Relaxed surfaces of Sr7In (Pnma)

Miller indices refer to the conventional cell with roughly a = 8.6 Å, b = 25.5 Å, c = 7.5 Å. A slab's termination, or an adsorbate's site, needn't be the most stable one. Unless it was free, the lattice is the bulk crystal's, which may come from another functional.

A (010) slab with N added as an adsorbate (4 In, 1 N and 28 Sr atoms), relaxed in RPBE with the first 28 atoms held:
33
Lattice="7.7033 0 0 0 8.8249 0 0 0 38.6578" pbc="T T F"
Sr 2.519 3.962 6.608
Sr 1.333 8.375 6.608
Sr 5.223 0.87 7.832
Sr 6.332 5.283 7.832
Sr 0.971 2.184 9.92
In 4.196 3.427 9.92
Sr 2.881 6.596 9.92
In 7.359 7.84 9.92
Sr 5.13 0.828 11.983
Sr 6.425 5.24 11.983
Sr 2.664 4.023 13.391
Sr 1.187 8.435 13.391
Sr 6.53 2.793 15.513
Sr 5.025 7.206 15.513
Sr 2.678 1.619 17.018
Sr 1.173 6.032 17.018
Sr 6.516 0.39 19.14
Sr 5.039 4.802 19.14
Sr 1.278 3.585 20.548
Sr 2.573 7.997 20.548
In 0.344 0.985 22.61
Sr 4.823 2.229 22.61
In 3.508 5.398 22.61
Sr 6.732 6.641 22.61
Sr 1.278 3.585 24.672
Sr 2.573 7.997 24.672
Sr 6.516 0.39 26.081
Sr 5.039 4.802 26.081
Sr 2.362 1.106 28.346
N 4.728 5.059 28.53
Sr 2.362 5.427 28.664
Sr 5.94 3.201 29.392
Sr 5.782 7.002 29.394

A (010) slab with N added as an adsorbate (4 In, 1 N and 28 Sr atoms), relaxed in RPBE with the first 28 atoms held:
33
Lattice="7.7033 0 0 0 8.8249 0 0 0 38.6578" pbc="T T F"
Sr 2.519 3.962 6.608
Sr 1.333 8.375 6.608
Sr 5.223 0.87 7.832
Sr 6.332 5.283 7.832
Sr 0.971 2.184 9.92
In 4.196 3.427 9.92
Sr 2.881 6.596 9.92
In 7.359 7.84 9.92
Sr 5.13 0.828 11.983
Sr 6.425 5.24 11.983
Sr 2.664 4.023 13.391
Sr 1.187 8.435 13.391
Sr 6.53 2.793 15.513
Sr 5.025 7.206 15.513
Sr 2.678 1.619 17.018
Sr 1.173 6.032 17.018
Sr 6.516 0.39 19.14
Sr 5.039 4.802 19.14
Sr 1.278 3.585 20.548
Sr 2.573 7.997 20.548
In 0.344 0.985 22.61
Sr 4.823 2.229 22.61
In 3.508 5.398 22.61
Sr 6.732 6.641 22.61
Sr 1.278 3.585 24.672
Sr 2.573 7.997 24.672
Sr 6.516 0.39 26.081
Sr 5.039 4.802 26.081
Sr 2.906 1.912 28.179
N 4.032 4.05 28.186
Sr 2.508 5.827 28.661
Sr 5.999 3.693 29.469
Sr 6.394 8.047 30.028

A (010) slab with N added as an adsorbate (4 In, 1 N and 28 Sr atoms), relaxed in RPBE with the first 28 atoms held:
33
Lattice="7.7033 0 0 0 8.8249 0 0 0 38.6578" pbc="T T F"
Sr 6.283 2.919 6.527
Sr 5.272 7.332 6.527
Sr 2.535 1.541 7.954
Sr 1.316 5.953 7.954
Sr 6.516 0.39 10.077
Sr 5.039 4.802 10.077
Sr 1.278 3.585 11.485
Sr 2.573 7.997 11.485
In 0.344 0.985 13.547
Sr 4.823 2.229 13.547
In 3.508 5.398 13.547
Sr 6.732 6.641 13.547
Sr 1.278 3.585 15.61
Sr 2.573 7.997 15.61
Sr 6.516 0.39 17.018
Sr 5.039 4.802 17.018
Sr 2.678 1.619 19.14
Sr 1.173 6.032 19.14
Sr 6.53 2.793 20.645
Sr 5.025 7.206 20.645
Sr 2.664 4.023 22.767
Sr 1.187 8.435 22.767
Sr 5.13 0.828 24.175
Sr 6.425 5.24 24.175
Sr 0.971 2.184 26.237
In 4.196 3.427 26.237
Sr 2.881 6.596 26.237
In 7.359 7.84 26.237
Sr 4.879 0.469 28.285
Sr 5.825 5.685 28.418
N 3.521 6.911 28.67
Sr 2.508 4.683 29.355
Sr 1.554 8.204 29.408

A (010) slab with N added as an adsorbate (4 In, 1 N and 28 Sr atoms), relaxed in RPBE with the first 28 atoms held:
33
Lattice="7.7033 0 0 0 8.8249 0 0 0 38.6578" pbc="T T F"
Sr 2.519 3.962 6.608
Sr 1.333 8.375 6.608
Sr 5.223 0.87 7.832
Sr 6.332 5.283 7.832
Sr 0.971 2.184 9.92
In 4.196 3.427 9.92
Sr 2.881 6.596 9.92
In 7.359 7.84 9.92
Sr 5.13 0.828 11.983
Sr 6.425 5.24 11.983
Sr 2.664 4.023 13.391
Sr 1.187 8.435 13.391
Sr 6.53 2.793 15.513
Sr 5.025 7.206 15.513
Sr 2.678 1.619 17.018
Sr 1.173 6.032 17.018
Sr 6.516 0.39 19.14
Sr 5.039 4.802 19.14
Sr 1.278 3.585 20.548
Sr 2.573 7.997 20.548
In 0.344 0.985 22.61
Sr 4.823 2.229 22.61
In 3.508 5.398 22.61
Sr 6.732 6.641 22.61
Sr 1.278 3.585 24.672
Sr 2.573 7.997 24.672
Sr 6.516 0.39 26.081
Sr 5.039 4.802 26.081
Sr 3.241 1.502 28.068
Sr 1.434 5.919 28.186
N 5.508 0.785 28.342
Sr 6.776 2.465 29.346
Sr 5.416 7.514 29.413

A (010) slab (4 In and 28 Sr atoms), relaxed in RPBE with the first 28 atoms held:
32
Lattice="7.7033 0 0 0 8.8249 0 0 0 38.6578" pbc="T T F"
Sr 2.519 3.962 6.608
Sr 1.333 8.375 6.608
Sr 5.223 0.87 7.832
Sr 6.332 5.283 7.832
Sr 0.971 2.184 9.92
In 4.196 3.427 9.92
Sr 2.881 6.596 9.92
In 7.359 7.84 9.92
Sr 5.13 0.828 11.983
Sr 6.425 5.24 11.983
Sr 2.664 4.023 13.391
Sr 1.187 8.435 13.391
Sr 6.53 2.793 15.513
Sr 5.025 7.206 15.513
Sr 2.678 1.619 17.018
Sr 1.173 6.032 17.018
Sr 6.516 0.39 19.14
Sr 5.039 4.802 19.14
Sr 1.278 3.585 20.548
Sr 2.573 7.997 20.548
In 0.344 0.985 22.61
Sr 4.823 2.229 22.61
In 3.508 5.398 22.61
Sr 6.732 6.641 22.61
Sr 1.278 3.585 24.672
Sr 2.573 7.997 24.672
Sr 6.516 0.39 26.081
Sr 5.039 4.802 26.081
Sr 2.521 1.533 28.218
Sr 1.325 5.944 28.218
Sr 6.269 2.923 29.643
Sr 5.279 7.333 29.639
